Relaxed structures: R-3m CuRhO2(10-14) on Fm-3m Mg2Ge(110)

4 cells of CuRhO2(10-14) on 3 of Mg2Ge(110), with [1-210] along [001]; the film is strained by +3.2% and +0.3% in the plane and −1.9% along its normal. The learned potential PET-MAD placed the film on the substrate, for up to three pairs of terminations. DFT then relaxed up to 6 Å on each side of the interface, with the rest of the substrate held and the rest of the film rigid, and the same atoms of each slab alone.

The interface (40 Cu, 30 Ge, 60 Mg, 80 O and 40 Rh atoms), relaxed in r2SCAN+rVV10:
250
Lattice="0 6.3425 0 -13.4545 0 0 0 0 57.6" pbc="T T F"
Ge -11.211 3.172 7.263
Ge -6.726 3.172 7.263
Ge -2.241 3.172 7.263
Mg -8.969 1.714 7.356
Mg -4.484 1.714 7.356
Mg 0.001 1.714 7.356
Mg -8.969 4.628 7.359
Mg -4.484 4.628 7.359
Mg 0.001 4.628 7.359
Ge -8.97 0 9.479
Ge -4.485 0 9.479
Ge 0 0 9.479
Mg -11.212 1.612 9.51
Mg -6.727 1.612 9.51
Mg -2.242 1.612 9.51
Mg -11.211 4.731 9.509
Mg -6.726 4.731 9.509
Mg -2.241 4.731 9.509
Mg -8.97 1.586 11.777
Mg -4.485 1.586 11.777
Mg 0 1.586 11.777
Ge -11.212 3.171 11.777
Ge -6.727 3.171 11.777
Ge -2.242 3.171 11.777
Mg -8.97 4.757 11.777
Mg -4.485 4.757 11.777
Mg 0 4.757 11.777
Ge -8.97 0 14.019
Ge -4.485 0 14.019
Ge 0 0 14.019
Mg -11.212 1.586 14.019
Mg -6.727 1.586 14.019
Mg -2.242 1.586 14.019
Mg -11.212 4.757 14.019
Mg -6.727 4.757 14.019
Mg -2.242 4.757 14.019
Mg -8.97 1.586 16.261
Mg -4.485 1.586 16.261
Mg 0 1.586 16.261
Ge -11.212 3.171 16.261
Ge -6.727 3.171 16.261
Ge -2.242 3.171 16.261
Mg -8.97 4.757 16.261
Mg -4.485 4.757 16.261
Mg 0 4.757 16.261
Ge -8.97 0 18.504
Ge -4.485 0 18.504
Ge 0 0 18.504
Mg -11.212 1.586 18.504
Mg -6.727 1.586 18.504
Mg -2.242 1.586 18.504
Mg -11.212 4.757 18.504
Mg -6.727 4.757 18.504
Mg -2.242 4.757 18.504
Mg -8.97 1.586 20.746
Mg -4.485 1.586 20.746
Mg 0 1.586 20.746
Ge -11.212 3.171 20.746
Ge -6.727 3.171 20.746
Ge -2.242 3.171 20.746
Mg -8.97 4.757 20.746
Mg -4.485 4.757 20.746
Mg 0 4.757 20.746
Mg -11.218 1.581 22.971
Mg -6.729 1.578 22.999
Mg -2.252 1.605 23.004
Mg -2.251 4.736 23.004
Mg -11.218 4.758 22.972
Mg -6.729 4.759 23
Ge -8.976 6.34 23.025
Ge -4.481 6.341 23.011
Ge -0.02 6.341 22.966
Mg -13.423 1.595 25.137
Mg -13.422 4.744 25.138
Ge -11.271 3.168 25.201
Ge -6.744 3.165 25.157
Mg -9.102 1.603 25.299
Mg -4.358 1.587 25.281
Ge -2.167 3.17 25.339
Mg -9.096 4.724 25.294
Mg -4.362 4.748 25.277
Mg -6.578 1.6 27.341
Mg -6.575 4.719 27.344
Ge -12.566 6.338 27.545
Ge -4.396 6.334 27.5
Ge -9.42 6.325 27.601
Mg -12.387 3.16 27.684
Mg -2.344 1.585 28.093
Mg -2.346 4.728 28.085
O -0.865 3.156 28.227
O -0.914 6.327 28.219
O -7.582 6.331 28.276
O -7.428 3.159 28.36
Mg -9.322 3.162 28.965
Cu -11.121 1.199 29.116
Cu -11.13 5.12 29.12
Rh -0.28 1.575 29.541
Rh -0.285 4.738 29.541
Cu -4.683 1.404 29.716
Rh -7.166 1.552 29.739
Rh -7.166 4.766 29.74
Cu -4.681 4.916 29.715
O -2.793 1.599 30.181
O -2.79 4.715 30.179
O -9.652 1.675 30.367
O -9.656 4.642 30.369
O -0.329 3.157 30.77
O -0.355 6.328 30.779
O -7.189 3.159 30.956
O -7.211 6.33 30.955
Rh -2.234 3.157 31.484
Rh -2.246 6.329 31.478
Rh -9.069 6.329 31.613
Rh -9.055 3.158 31.689
Cu -5.541 3.159 31.68
Cu -12.383 6.328 31.844
Cu -5.612 6.329 31.795
Cu -12.376 3.157 31.859
O -3.963 3.158 32.542
O -3.984 6.329 32.558
O -10.796 3.158 32.677
O -10.804 6.329 32.659
O -1.825 1.558 32.768
O -1.825 4.756 32.768
O -8.586 1.525 32.88
O -8.586 4.791 32.88
Cu -7.013 1.508 33.834
Rh -3.612 1.573 33.806
Cu -0.262 1.559 33.759
Rh -3.612 4.743 33.806
Cu -7.013 4.811 33.834
Cu -0.262 4.76 33.759
Rh -10.376 1.566 33.867
Rh -10.376 4.75 33.867
O -12.18 1.576 34.789
O -5.452 1.576 34.789
O -12.18 4.747 34.789
O -5.452 4.747 34.789
O -9.978 3.157 35.081
O -3.251 3.157 35.081
O -9.978 6.328 35.081
O -3.251 6.328 35.081
Rh -11.785 3.159 36.043
Cu -8.419 3.156 36.039
Rh -5.058 3.159 36.043
Cu -1.692 3.156 36.039
Rh -11.785 6.331 36.043
Cu -8.419 6.327 36.039
Rh -5.058 6.331 36.043
Cu -1.692 6.327 36.039
O -6.864 3.162 37.004
O -0.137 3.162 37.004
O -6.864 6.333 37.004
O -0.137 6.333 37.004
O -11.39 1.571 37.295
O -4.662 1.571 37.295
O -11.39 4.743 37.295
O -4.662 4.743 37.295
Rh -13.197 1.574 38.257
Cu -9.831 1.571 38.254
Rh -6.47 1.574 38.257
Cu -3.104 1.571 38.254
Rh -13.197 4.745 38.257
Cu -9.831 4.742 38.254
Rh -6.47 4.745 38.257
Cu -3.104 4.742 38.254
O -8.275 1.576 39.218
O -1.548 1.576 39.218
O -8.275 4.747 39.218
O -1.548 4.747 39.218
O -12.801 3.157 39.51
O -6.074 3.157 39.51
O -12.801 6.328 39.51
O -6.074 6.328 39.51
Cu -11.242 3.156 40.468
Rh -7.881 3.159 40.472
Cu -4.515 3.156 40.468
Rh -1.154 3.159 40.472
Cu -11.242 6.327 40.468
Rh -7.881 6.331 40.472
Cu -4.515 6.327 40.468
Rh -1.154 6.331 40.472
O -9.687 3.162 41.433
O -2.96 3.162 41.433
O -9.687 6.333 41.433
O -2.96 6.333 41.433
O -7.485 1.571 41.724
O -0.758 1.571 41.724
O -7.485 4.743 41.724
O -0.758 4.743 41.724
Cu -12.654 1.571 42.683
Rh -9.293 1.574 42.686
Cu -5.927 1.571 42.683
Rh -2.565 1.574 42.686
Cu -12.654 4.742 42.683
Rh -9.293 4.745 42.686
Cu -5.927 4.742 42.683
Rh -2.565 4.745 42.686
O -11.098 1.576 43.647
O -4.371 1.576 43.647
O -11.098 4.747 43.647
O -4.371 4.747 43.647
O -8.897 3.157 43.939
O -2.17 3.157 43.939
O -8.897 6.328 43.939
O -2.17 6.328 43.939
Rh -10.704 3.159 44.901
Cu -7.338 3.156 44.897
Rh -3.977 3.159 44.901
Cu -0.611 3.156 44.897
Rh -10.704 6.331 44.901
Cu -7.338 6.327 44.897
Rh -3.977 6.331 44.901
Cu -0.611 6.327 44.897
O -12.511 3.159 45.859
O -5.784 3.159 45.859
O -12.511 6.33 45.859
O -5.784 6.33 45.859
O -10.297 1.574 46.126
O -3.569 1.574 46.126
O -10.297 4.745 46.126
O -3.569 4.745 46.126
Cu -8.69 1.574 47.033
Cu -1.962 1.574 47.033
Cu -8.69 4.745 47.033
Cu -1.962 4.745 47.033
Rh -12.088 1.572 47.139
Rh -5.361 1.572 47.139
Rh -12.088 4.744 47.139
Rh -5.361 4.744 47.139
O -7.136 1.57 48.005
O -0.409 1.57 48.005
O -7.136 4.742 48.005
O -0.409 4.742 48.005
O -11.605 3.157 48.294
O -4.877 3.157 48.294
O -11.605 6.329 48.294
O -4.877 6.329 48.294
Cu -9.848 3.157 48.714
Cu -3.12 3.157 48.714
Cu -9.848 6.328 48.714
Cu -3.12 6.328 48.714
Rh -7.539 3.155 49.295
Rh -0.811 3.155 49.295
Rh -7.539 6.327 49.295
Rh -0.811 6.327 49.295
O -7.689 1.57 50.346
O -0.962 1.57 50.346
O -7.689 4.742 50.346
O -0.962 4.742 50.346

The strained slab of R-3m CuRhO2(10-14) alone (40 Cu, 80 O and 40 Rh atoms), relaxed in r2SCAN+rVV10:
160
Lattice="0 6.3425 0 -13.4545 0 0 0 0 35.84" pbc="T T F"
O -13.411 3.155 6.961
O -6.684 3.155 6.961
O -13.412 6.326 6.961
O -6.684 6.326 6.962
Rh -6.858 1.569 7.983
Rh -0.13 1.569 7.983
Rh -6.857 4.74 7.983
Rh -0.13 4.741 7.983
Cu -11.256 1.57 8.571
Cu -4.529 1.57 8.571
Cu -11.256 4.741 8.571
Cu -4.529 4.741 8.571
O -9.479 1.57 8.978
O -2.752 1.57 8.978
O -9.479 4.741 8.978
O -2.752 4.741 8.978
O -7.22 3.155 9.285
O -0.493 3.155 9.285
O -7.22 6.326 9.285
O -0.493 6.326 9.285
Rh -9.008 3.156 10.147
Rh -2.281 3.156 10.147
Rh -9.008 6.327 10.147
Rh -2.281 6.327 10.147
Cu -12.398 3.156 10.264
Cu -5.67 3.156 10.264
Cu -12.397 6.327 10.264
Cu -5.67 6.327 10.264
O -10.794 3.157 11.169
O -4.067 3.157 11.169
O -10.794 6.328 11.169
O -4.067 6.328 11.169
O -8.579 1.57 11.42
O -1.851 1.57 11.42
O -8.579 4.741 11.42
O -1.851 4.741 11.42
Rh -10.38 1.571 12.391
Cu -7.025 1.573 12.379
Rh -3.653 1.571 12.391
Cu -0.297 1.573 12.379
Rh -10.38 4.742 12.391
Cu -7.025 4.744 12.379
Rh -3.653 4.742 12.391
Cu -0.297 4.744 12.379
O -12.198 1.575 13.346
O -5.471 1.575 13.346
O -12.198 4.747 13.346
O -5.471 4.747 13.346
O -9.996 3.156 13.638
O -3.269 3.156 13.638
O -9.996 6.327 13.638
O -3.269 6.327 13.638
Rh -11.803 3.159 14.6
Cu -8.438 3.155 14.596
Rh -5.076 3.159 14.6
Cu -1.71 3.155 14.596
Rh -11.803 6.33 14.6
Cu -8.438 6.327 14.596
Rh -5.076 6.33 14.6
Cu -1.71 6.327 14.596
O -6.882 3.161 15.56
O -0.155 3.161 15.56
O -6.882 6.332 15.56
O -0.155 6.332 15.56
O -11.408 1.571 15.852
O -4.681 1.571 15.852
O -11.408 4.742 15.852
O -4.681 4.742 15.852
Rh -13.215 1.573 16.814
Cu -9.849 1.57 16.811
Rh -6.488 1.573 16.814
Cu -3.122 1.57 16.811
Rh -13.215 4.744 16.814
Cu -9.849 4.741 16.811
Rh -6.488 4.744 16.814
Cu -3.122 4.741 16.811
O -8.294 1.575 17.775
O -1.566 1.575 17.775
O -8.294 4.747 17.775
O -1.566 4.747 17.775
O -12.819 3.156 18.067
O -6.092 3.156 18.067
O -12.819 6.327 18.067
O -6.092 6.327 18.067
Cu -11.261 3.155 19.025
Rh -7.899 3.159 19.029
Cu -4.533 3.155 19.025
Rh -1.172 3.159 19.029
Cu -11.261 6.327 19.025
Rh -7.899 6.33 19.029
Cu -4.533 6.327 19.025
Rh -1.172 6.33 19.029
O -9.705 3.161 19.989
O -2.978 3.161 19.989
O -9.705 6.332 19.989
O -2.978 6.332 19.989
O -7.504 1.571 20.281
O -0.776 1.571 20.281
O -7.504 4.742 20.281
O -0.776 4.742 20.281
Cu -12.672 1.57 21.24
Rh -9.311 1.573 21.243
Cu -5.945 1.57 21.24
Rh -2.583 1.573 21.243
Cu -12.672 4.741 21.24
Rh -9.311 4.744 21.243
Cu -5.945 4.741 21.24
Rh -2.583 4.744 21.243
O -11.117 1.575 22.204
O -4.389 1.575 22.204
O -11.117 4.747 22.204
O -4.389 4.747 22.204
O -8.915 3.156 22.496
O -2.188 3.156 22.496
O -8.915 6.327 22.496
O -2.188 6.327 22.496
Rh -10.722 3.159 23.457
Cu -7.356 3.155 23.454
Rh -3.995 3.159 23.457
Cu -0.629 3.155 23.454
Rh -10.722 6.33 23.457
Cu -7.356 6.327 23.454
Rh -3.995 6.33 23.457
Cu -0.629 6.327 23.454
O -12.529 3.158 24.416
O -5.802 3.158 24.416
O -12.529 6.329 24.416
O -5.802 6.329 24.416
O -10.315 1.573 24.683
O -3.588 1.573 24.683
O -10.315 4.745 24.683
O -3.588 4.745 24.683
Cu -8.708 1.573 25.589
Cu -1.981 1.573 25.589
Cu -8.708 4.744 25.589
Cu -1.981 4.744 25.589
Rh -12.106 1.571 25.696
Rh -5.379 1.571 25.696
Rh -12.106 4.743 25.696
Rh -5.379 4.743 25.696
O -7.155 1.57 26.562
O -0.427 1.57 26.562
O -7.155 4.741 26.562
O -0.427 4.741 26.562
O -11.623 3.156 26.85
O -4.896 3.156 26.85
O -11.623 6.328 26.85
O -4.896 6.328 26.85
Cu -9.866 3.156 27.271
Cu -3.139 3.156 27.271
Cu -9.866 6.327 27.271
Cu -3.139 6.327 27.271
Rh -7.557 3.154 27.852
Rh -0.829 3.154 27.852
Rh -7.557 6.326 27.852
Rh -0.829 6.326 27.852
O -7.707 1.569 28.903
O -0.98 1.569 28.903
O -7.707 4.741 28.903
O -0.98 4.741 28.903
